Relaxed structures: P-6m2 GaSe(0001) on Pnma MoO3(100)

6 cells of GaSe(0001) on 5 of MoO3(100), with [1-210] along [010]; the film is strained by −0.1% and −1.9% in the plane and +0.7% along its normal. The learned potential PET-MAD placed the film on the substrate, for up to three pairs of terminations. DFT then relaxed up to 6 Å on each side of the interface, with the rest of the substrate held and the rest of the film rigid, and the same atoms of each slab alone.

The interface (48 Ga, 30 Mo, 90 O and 48 Se atoms), relaxed in r2SCAN+rVV10:
216
Lattice="3.6869 0 0 0 19.5073 0 0 0 64.8" pbc="T T F"
O 0.919 0.112 6.521
O 0.919 4.014 6.521
O 0.919 7.915 6.521
O 0.919 11.816 6.521
O 0.919 15.718 6.521
Mo 0.919 0.282 8.178
Mo 0.919 4.184 8.178
Mo 0.919 8.085 8.178
Mo 0.919 11.987 8.178
Mo 0.919 15.888 8.178
O 0.918 2.015 8.394
O 0.918 5.917 8.394
O 0.918 9.818 8.394
O 0.918 13.72 8.394
O 0.918 17.621 8.394
O 2.762 3.886 8.719
O 2.762 7.788 8.719
O 2.762 11.689 8.719
O 2.762 15.59 8.719
O 2.762 19.492 8.719
O 0.917 0.001 10.556
O 0.917 3.903 10.556
O 0.917 7.804 10.556
O 0.917 11.706 10.556
O 0.917 15.607 10.556
O 2.76 1.88 10.856
O 2.76 5.781 10.856
O 2.76 9.682 10.856
O 2.76 13.584 10.856
O 2.76 17.485 10.856
Mo 2.764 3.609 11.084
Mo 2.764 7.511 11.084
Mo 2.764 11.412 11.084
Mo 2.764 15.313 11.084
Mo 2.764 19.215 11.084
O 2.765 3.767 12.748
O 2.765 7.669 12.748
O 2.765 11.57 12.748
O 2.765 15.472 12.748
O 2.765 19.373 12.748
O 0.922 1.817 13.343
O 0.922 5.718 13.343
O 0.922 9.62 13.343
O 0.922 13.521 13.343
O 0.922 17.422 13.343
Mo 0.922 1.651 15.009
Mo 0.922 5.553 15.009
Mo 0.922 9.454 15.009
Mo 0.922 13.355 15.009
Mo 0.922 17.257 15.009
O 0.922 3.819 15.232
O 0.922 7.721 15.232
O 0.922 11.622 15.232
O 0.922 15.524 15.232
O 0.922 19.425 15.232
O 2.765 1.95 15.54
O 2.765 5.852 15.54
O 2.765 9.753 15.54
O 2.765 13.655 15.54
O 2.765 17.556 15.54
O 0.922 1.951 17.36
O 0.922 5.853 17.36
O 0.922 9.754 17.36
O 0.922 13.655 17.36
O 0.922 17.557 17.36
O 2.765 0.082 17.668
O 2.765 3.984 17.668
O 2.765 7.885 17.668
O 2.765 11.787 17.668
O 2.765 15.688 17.668
Mo 2.765 2.25 17.891
Mo 2.765 6.152 17.891
Mo 2.765 10.053 17.891
Mo 2.765 13.955 17.891
Mo 2.765 17.856 17.891
O 2.765 2.085 19.557
O 2.765 5.986 19.557
O 2.765 9.888 19.557
O 2.765 13.789 19.557
O 2.765 17.691 19.557
O 0.922 0.134 20.151
O 0.922 4.035 20.151
O 0.922 7.937 20.151
O 0.922 11.838 20.151
O 0.922 15.74 20.151
Mo 0.929 0.299 21.813
Mo 0.915 4.201 21.813
Mo 0.924 8.102 21.813
Mo 0.923 12.001 21.813
Mo 0.915 15.904 21.813
O 0.921 2.029 22.041
O 0.92 5.93 22.039
O 0.923 9.832 22.04
O 0.919 13.731 22.038
O 0.921 17.635 22.039
O 2.772 0.008 22.346
O 2.759 3.905 22.345
O 2.768 7.81 22.344
O 2.766 11.707 22.345
O 2.758 15.611 22.343
O 0.904 3.893 24.161
O 0.929 7.801 24.175
O 0.927 11.694 24.178
O 0.911 15.591 24.167
O 0.941 19.498 24.172
O 2.761 1.874 24.513
O 2.766 5.782 24.475
O 2.769 9.676 24.497
O 2.765 13.571 24.477
O 2.767 17.473 24.481
Mo 2.736 3.618 24.694
Mo 2.778 7.519 24.706
Mo 2.773 11.416 24.71
Mo 2.745 15.309 24.697
Mo 2.797 19.212 24.702
O 2.698 3.822 26.352
O 2.793 7.67 26.371
O 2.784 11.578 26.375
O 2.708 15.459 26.361
O 2.844 19.362 26.365
Se 1.686 0.005 29.346
Se 3.569 3.237 29.345
Se 1.695 6.488 29.308
Se 3.555 9.752 29.294
Se 1.699 13.02 29.299
Se 3.566 16.275 29.337
Ga 1.719 2.155 30.511
Ga 3.543 5.406 30.487
Ga 1.709 8.656 30.468
Ga 3.544 11.914 30.466
Ga 1.718 15.167 30.489
Ga 3.535 18.421 30.508
Ga 1.709 2.159 32.929
Ga 3.548 5.413 32.917
Ga 1.707 8.663 32.907
Ga 3.549 11.914 32.906
Ga 1.708 15.163 32.918
Ga 3.547 18.416 32.927
Se 1.706 0.003 34.09
Se 3.55 3.254 34.09
Se 1.706 6.505 34.09
Se 3.55 9.757 34.09
Se 1.706 13.008 34.09
Se 3.55 16.259 34.09
Se 1.712 2.16 37.385
Se 3.555 5.411 37.385
Se 1.712 8.662 37.385
Se 3.555 11.913 37.385
Se 1.712 15.165 37.385
Se 3.555 18.416 37.385
Ga 3.554 1.065 38.559
Ga 1.711 4.316 38.559
Ga 3.554 7.567 38.559
Ga 1.711 10.819 38.559
Ga 3.554 14.07 38.559
Ga 1.711 17.321 38.559
Ga 3.554 1.067 40.99
Ga 1.711 4.318 40.99
Ga 3.554 7.569 40.99
Ga 1.711 10.82 40.99
Ga 3.554 14.071 40.99
Ga 1.711 17.323 40.99
Se 1.71 2.161 42.163
Se 3.554 5.412 42.163
Se 1.71 8.663 42.163
Se 3.554 11.914 42.163
Se 1.71 15.166 42.163
Se 3.554 18.417 42.163
Se 1.709 0 45.452
Se 3.552 3.251 45.452
Se 1.709 6.503 45.452
Se 3.552 9.754 45.452
Se 1.709 13.005 45.452
Se 3.552 16.256 45.452
Ga 1.708 2.156 46.628
Ga 3.552 5.407 46.628
Ga 1.708 8.659 46.628
Ga 3.552 11.91 46.628
Ga 1.708 15.161 46.628
Ga 3.552 18.412 46.628
Ga 1.707 2.159 49.059
Ga 3.551 5.411 49.059
Ga 1.707 8.662 49.059
Ga 3.551 11.913 49.059
Ga 1.707 15.164 49.059
Ga 3.551 18.416 49.059
Se 1.706 0.003 50.235
Se 3.55 3.254 50.235
Se 1.706 6.505 50.235
Se 3.55 9.757 50.235
Se 1.706 13.008 50.235
Se 3.55 16.259 50.235
Se 1.712 2.16 53.529
Se 3.555 5.411 53.529
Se 1.712 8.662 53.529
Se 3.555 11.913 53.529
Se 1.712 15.165 53.529
Se 3.555 18.416 53.529
Ga 3.556 1.064 54.704
Ga 1.712 4.316 54.704
Ga 3.556 7.567 54.704
Ga 1.712 10.818 54.704
Ga 3.556 14.069 54.704
Ga 1.712 17.32 54.704
Ga 3.556 1.065 57.142
Ga 1.712 4.317 57.142
Ga 3.556 7.568 57.142
Ga 1.712 10.819 57.142
Ga 3.556 14.07 57.142
Ga 1.712 17.322 57.142
Se 1.713 2.16 58.319
Se 3.556 5.411 58.319
Se 1.713 8.662 58.319
Se 3.556 11.913 58.319
Se 1.713 15.165 58.319
Se 3.556 18.416 58.319

The strained slab of P-6m2 GaSe(0001) alone (48 Ga and 48 Se atoms), relaxed in r2SCAN+rVV10:
96
Lattice="3.6869 0 0 0 19.5073 0 0 0 43.2" pbc="T T F"
Se 1.706 0.004 7.09
Se 3.55 3.255 7.09
Se 1.706 6.509 7.09
Se 3.549 9.76 7.09
Se 1.705 13.011 7.09
Se 3.549 16.26 7.089
Ga 1.706 2.16 8.269
Ga 3.548 5.412 8.268
Ga 1.704 8.665 8.267
Ga 3.547 11.916 8.269
Ga 1.705 15.166 8.268
Ga 3.548 18.415 8.268
Ga 1.706 2.158 10.705
Ga 3.55 5.409 10.706
Ga 1.707 8.661 10.706
Ga 3.55 11.912 10.705
Ga 1.706 15.163 10.705
Ga 3.55 18.413 10.706
Se 1.706 0.003 11.882
Se 3.549 3.254 11.882
Se 1.706 6.505 11.882
Se 3.549 9.757 11.882
Se 1.706 13.008 11.882
Se 3.549 16.259 11.882
Se 1.711 2.16 15.176
Se 3.555 5.411 15.176
Se 1.711 8.662 15.176
Se 3.555 11.913 15.176
Se 1.711 15.164 15.176
Se 3.555 18.416 15.176
Ga 3.554 1.065 16.35
Ga 1.711 4.316 16.35
Ga 3.554 7.567 16.35
Ga 1.711 10.818 16.35
Ga 3.554 14.07 16.35
Ga 1.711 17.321 16.35
Ga 3.554 1.066 18.782
Ga 1.71 4.317 18.782
Ga 3.554 7.569 18.782
Ga 1.71 10.82 18.782
Ga 3.554 14.071 18.782
Ga 1.71 17.322 18.782
Se 1.71 2.16 19.955
Se 3.553 5.412 19.955
Se 1.71 8.663 19.955
Se 3.553 11.914 19.955
Se 1.71 15.165 19.955
Se 3.553 18.417 19.955
Se 1.708 0 23.244
Se 3.552 3.251 23.244
Se 1.708 6.502 23.244
Se 3.552 9.754 23.244
Se 1.708 13.005 23.244
Se 3.552 16.256 23.244
Ga 1.708 2.156 24.42
Ga 3.551 5.407 24.42
Ga 1.708 8.658 24.42
Ga 3.551 11.91 24.42
Ga 1.708 15.161 24.42
Ga 3.551 18.412 24.42
Ga 1.706 2.159 26.851
Ga 3.55 5.41 26.851
Ga 1.706 8.662 26.851
Ga 3.55 11.913 26.851
Ga 1.706 15.164 26.851
Ga 3.55 18.415 26.851
Se 1.706 0.003 28.027
Se 3.549 3.254 28.027
Se 1.706 6.505 28.027
Se 3.549 9.757 28.027
Se 1.706 13.008 28.027
Se 3.549 16.259 28.027
Se 1.711 2.16 31.321
Se 3.555 5.411 31.321
Se 1.711 8.662 31.321
Se 3.555 11.913 31.321
Se 1.711 15.164 31.321
Se 3.555 18.416 31.321
Ga 3.555 1.064 32.496
Ga 1.712 4.315 32.496
Ga 3.555 7.566 32.496
Ga 1.712 10.818 32.496
Ga 3.555 14.069 32.496
Ga 1.712 17.32 32.496
Ga 3.555 1.065 34.933
Ga 1.712 4.316 34.933
Ga 3.555 7.568 34.933
Ga 1.712 10.819 34.933
Ga 3.555 14.07 34.933
Ga 1.712 17.321 34.933
Se 1.712 2.159 36.111
Se 3.556 5.411 36.111
Se 1.712 8.662 36.111
Se 3.556 11.913 36.111
Se 1.712 15.164 36.111
Se 3.556 18.416 36.111

The interface (48 Ga, 30 Mo, 90 O and 48 Se atoms), relaxed in r2SCAN+rVV10:
216
Lattice="3.6869 0 0 0 19.5073 0 0 0 64.8" pbc="T T F"
O 0.919 0.112 6.54
O 0.919 4.014 6.54
O 0.919 7.915 6.54
O 0.919 11.816 6.54
O 0.919 15.718 6.54
Mo 0.919 0.282 8.197
Mo 0.919 4.184 8.197
Mo 0.919 8.085 8.197
Mo 0.919 11.987 8.197
Mo 0.919 15.888 8.197
O 0.918 2.015 8.413
O 0.918 5.917 8.413
O 0.918 9.818 8.413
O 0.918 13.72 8.413
O 0.918 17.621 8.413
O 2.762 3.886 8.738
O 2.762 7.788 8.738
O 2.762 11.689 8.738
O 2.762 15.59 8.738
O 2.762 19.492 8.738
O 0.917 0.001 10.575
O 0.917 3.903 10.575
O 0.917 7.804 10.575
O 0.917 11.706 10.575
O 0.917 15.607 10.575
O 2.76 1.88 10.874
O 2.76 5.781 10.874
O 2.76 9.682 10.874
O 2.76 13.584 10.874
O 2.76 17.485 10.874
Mo 2.764 3.609 11.102
Mo 2.764 7.511 11.102
Mo 2.764 11.412 11.102
Mo 2.764 15.313 11.102
Mo 2.764 19.215 11.102
O 2.765 3.767 12.767
O 2.765 7.669 12.767
O 2.765 11.57 12.767
O 2.765 15.472 12.767
O 2.765 19.373 12.767
O 0.922 1.817 13.362
O 0.922 5.718 13.362
O 0.922 9.62 13.362
O 0.922 13.521 13.362
O 0.922 17.422 13.362
Mo 0.922 1.651 15.028
Mo 0.922 5.553 15.028
Mo 0.922 9.454 15.028
Mo 0.922 13.355 15.028
Mo 0.922 17.257 15.028
O 0.922 3.819 15.25
O 0.922 7.721 15.25
O 0.922 11.622 15.25
O 0.922 15.524 15.25
O 0.922 19.425 15.25
O 2.765 1.95 15.558
O 2.765 5.852 15.558
O 2.765 9.753 15.558
O 2.765 13.655 15.558
O 2.765 17.556 15.558
O 0.922 1.951 17.379
O 0.922 5.853 17.379
O 0.922 9.754 17.379
O 0.922 13.655 17.379
O 0.922 17.557 17.379
O 2.765 0.082 17.687
O 2.765 3.984 17.687
O 2.765 7.885 17.687
O 2.765 11.787 17.687
O 2.765 15.688 17.687
Mo 2.765 2.25 17.909
Mo 2.765 6.152 17.909
Mo 2.765 10.053 17.909
Mo 2.765 13.955 17.909
Mo 2.765 17.856 17.909
O 2.765 2.085 19.575
O 2.765 5.986 19.575
O 2.765 9.888 19.575
O 2.765 13.789 19.575
O 2.765 17.691 19.575
O 0.922 0.134 20.17
O 0.922 4.035 20.17
O 0.922 7.937 20.17
O 0.922 11.838 20.17
O 0.922 15.74 20.17
Mo 0.927 0.301 21.832
Mo 0.919 4.2 21.831
Mo 0.92 8.1 21.832
Mo 0.927 12.002 21.832
Mo 0.912 15.908 21.831
O 0.922 2.03 22.058
O 0.919 5.931 22.057
O 0.923 9.831 22.059
O 0.92 13.732 22.057
O 0.919 17.637 22.057
O 2.77 0.009 22.364
O 2.762 3.904 22.362
O 2.764 7.809 22.362
O 2.771 11.707 22.366
O 2.755 15.614 22.361
O 0.914 3.894 24.186
O 0.915 7.794 24.197
O 0.933 11.687 24.192
O 0.904 15.594 24.175
O 0.941 19.503 24.188
O 2.764 1.878 24.524
O 2.761 5.773 24.482
O 2.767 9.666 24.52
O 2.764 13.571 24.501
O 2.769 17.482 24.504
Mo 2.752 3.621 24.72
Mo 2.756 7.508 24.725
Mo 2.785 11.408 24.724
Mo 2.737 15.312 24.705
Mo 2.795 19.222 24.72
O 2.737 3.812 26.381
O 2.745 7.634 26.392
O 2.82 11.573 26.387
O 2.684 15.481 26.366
O 2.833 19.388 26.383
Se 3.527 2.537 29.314
Se 1.668 5.804 29.292
Se 3.527 9.073 29.312
Se 1.658 12.325 29.334
Se 1.657 18.797 29.336
Se 3.542 15.563 29.366
Ga 3.505 0.391 30.495
Ga 1.681 3.648 30.475
Ga 3.514 6.903 30.468
Ga 1.679 10.16 30.488
Ga 3.508 13.402 30.509
Ga 1.692 16.656 30.519
Ga 3.516 0.398 32.922
Ga 1.675 3.65 32.912
Ga 3.517 6.899 32.909
Ga 1.676 10.151 32.919
Ga 3.516 13.401 32.93
Ga 1.677 16.656 32.935
Se 3.518 2.555 34.093
Se 1.674 5.806 34.093
Se 3.518 9.057 34.093
Se 1.674 12.308 34.093
Se 3.518 15.56 34.093
Se 1.674 18.811 34.093
Se 1.673 1.464 37.382
Se 3.516 4.715 37.382
Se 1.673 7.967 37.382
Se 3.516 11.218 37.382
Se 1.673 14.469 37.382
Se 3.516 17.72 37.382
Ga 3.516 2.559 38.558
Ga 1.672 5.811 38.558
Ga 3.516 9.062 38.558
Ga 1.672 12.313 38.558
Ga 3.516 15.564 38.558
Ga 1.672 18.816 38.558
Ga 3.514 2.556 40.989
Ga 1.671 5.807 40.989
Ga 3.514 9.059 40.989
Ga 1.671 12.31 40.989
Ga 3.514 15.561 40.989
Ga 1.671 18.812 40.989
Se 1.67 1.461 42.165
Se 3.514 4.712 42.165
Se 1.67 7.964 42.165
Se 3.514 11.215 42.165
Se 1.67 14.466 42.165
Se 3.514 17.717 42.165
Se 3.519 2.556 45.46
Se 1.676 5.807 45.46
Se 3.519 9.058 45.46
Se 1.676 12.309 45.46
Se 3.519 15.561 45.46
Se 1.676 18.812 45.46
Ga 3.518 0.399 46.634
Ga 1.675 3.651 46.634
Ga 3.518 6.902 46.634
Ga 1.675 10.153 46.634
Ga 3.518 13.404 46.634
Ga 1.675 16.655 46.634
Ga 3.518 0.398 49.065
Ga 1.675 3.649 49.065
Ga 3.518 6.9 49.065
Ga 1.675 10.151 49.065
Ga 3.518 13.403 49.065
Ga 1.675 16.654 49.065
Se 3.518 2.555 50.238
Se 1.674 5.806 50.238
Se 3.518 9.057 50.238
Se 1.674 12.308 50.238
Se 3.518 15.56 50.238
Se 1.674 18.811 50.238
Se 1.673 1.464 53.527
Se 3.516 4.715 53.527
Se 1.673 7.967 53.527
Se 3.516 11.218 53.527
Se 1.673 14.469 53.527
Se 3.516 17.72 53.527
Ga 3.516 2.559 54.701
Ga 1.673 5.811 54.701
Ga 3.516 9.062 54.701
Ga 1.673 12.313 54.701
Ga 3.516 15.564 54.701
Ga 1.673 18.816 54.701
Ga 3.516 2.558 57.138
Ga 1.673 5.809 57.138
Ga 3.516 9.06 57.138
Ga 1.673 12.312 57.138
Ga 3.516 15.563 57.138
Ga 1.673 18.814 57.138
Se 1.673 1.464 58.315
Se 3.517 4.715 58.315
Se 1.673 7.966 58.315
Se 3.517 11.218 58.315
Se 1.673 14.469 58.315
Se 3.517 17.72 58.315

The strained slab of P-6m2 GaSe(0001) alone (48 Ga and 48 Se atoms), relaxed in r2SCAN+rVV10:
96
Lattice="3.6869 0 0 0 19.5073 0 0 0 43.2" pbc="T T F"
Se 3.516 2.556 7.096
Se 1.673 5.808 7.094
Se 3.517 9.057 7.095
Se 1.672 12.31 7.096
Se 3.517 15.56 7.095
Se 1.675 18.81 7.096
Ga 3.518 0.399 8.273
Ga 1.672 3.651 8.272
Ga 3.516 6.901 8.272
Ga 1.673 10.153 8.272
Ga 3.515 13.404 8.273
Ga 1.673 16.654 8.273
Ga 3.516 0.4 10.71
Ga 1.672 3.651 10.709
Ga 3.515 6.902 10.709
Ga 1.671 10.153 10.709
Ga 3.514 13.405 10.71
Ga 1.672 16.655 10.71
Se 3.515 2.556 11.884
Se 1.672 5.807 11.884
Se 3.515 9.058 11.884
Se 1.672 12.309 11.884
Se 3.515 15.561 11.884
Se 1.672 18.812 11.884
Se 1.67 1.465 15.173
Se 3.514 4.716 15.173
Se 1.67 7.968 15.173
Se 3.514 11.219 15.173
Se 1.67 14.47 15.173
Se 3.514 17.721 15.173
Ga 3.513 2.561 16.349
Ga 1.67 5.812 16.349
Ga 3.513 9.063 16.349
Ga 1.67 12.314 16.349
Ga 3.513 15.565 16.349
Ga 1.67 18.817 16.349
Ga 3.512 2.557 18.78
Ga 1.669 5.808 18.78
Ga 3.512 9.06 18.78
Ga 1.669 12.311 18.78
Ga 3.512 15.562 18.78
Ga 1.669 18.813 18.78
Se 1.668 1.462 19.956
Se 3.511 4.713 19.956
Se 1.668 7.965 19.956
Se 3.511 11.216 19.956
Se 1.668 14.467 19.956
Se 3.511 17.718 19.956
Se 3.517 2.557 23.25
Se 1.673 5.808 23.25
Se 3.517 9.059 23.25
Se 1.673 12.31 23.25
Se 3.517 15.562 23.25
Se 1.673 18.813 23.25
Ga 3.516 0.4 24.424
Ga 1.672 3.652 24.424
Ga 3.516 6.903 24.424
Ga 1.672 10.154 24.424
Ga 3.516 13.405 24.424
Ga 1.672 16.657 24.424
Ga 3.516 0.399 26.856
Ga 1.672 3.65 26.856
Ga 3.516 6.901 26.856
Ga 1.672 10.153 26.856
Ga 3.516 13.404 26.856
Ga 1.672 16.655 26.856
Se 3.515 2.556 28.029
Se 1.672 5.807 28.029
Se 3.515 9.058 28.029
Se 1.672 12.309 28.029
Se 3.515 15.561 28.029
Se 1.672 18.812 28.029
Se 1.67 1.465 31.318
Se 3.514 4.716 31.318
Se 1.67 7.968 31.318
Se 3.514 11.219 31.318
Se 1.67 14.47 31.318
Se 3.514 17.721 31.318
Ga 3.514 2.561 32.492
Ga 1.671 5.812 32.492
Ga 3.514 9.063 32.492
Ga 1.671 12.314 32.492
Ga 3.514 15.565 32.492
Ga 1.671 18.817 32.492
Ga 3.514 2.559 34.929
Ga 1.67 5.81 34.929
Ga 3.514 9.062 34.929
Ga 1.67 12.313 34.929
Ga 3.514 15.564 34.929
Ga 1.67 18.815 34.929
Se 1.671 1.465 36.106
Se 3.514 4.716 36.106
Se 1.671 7.967 36.106
Se 3.514 11.219 36.106
Se 1.671 14.47 36.106
Se 3.514 17.721 36.106
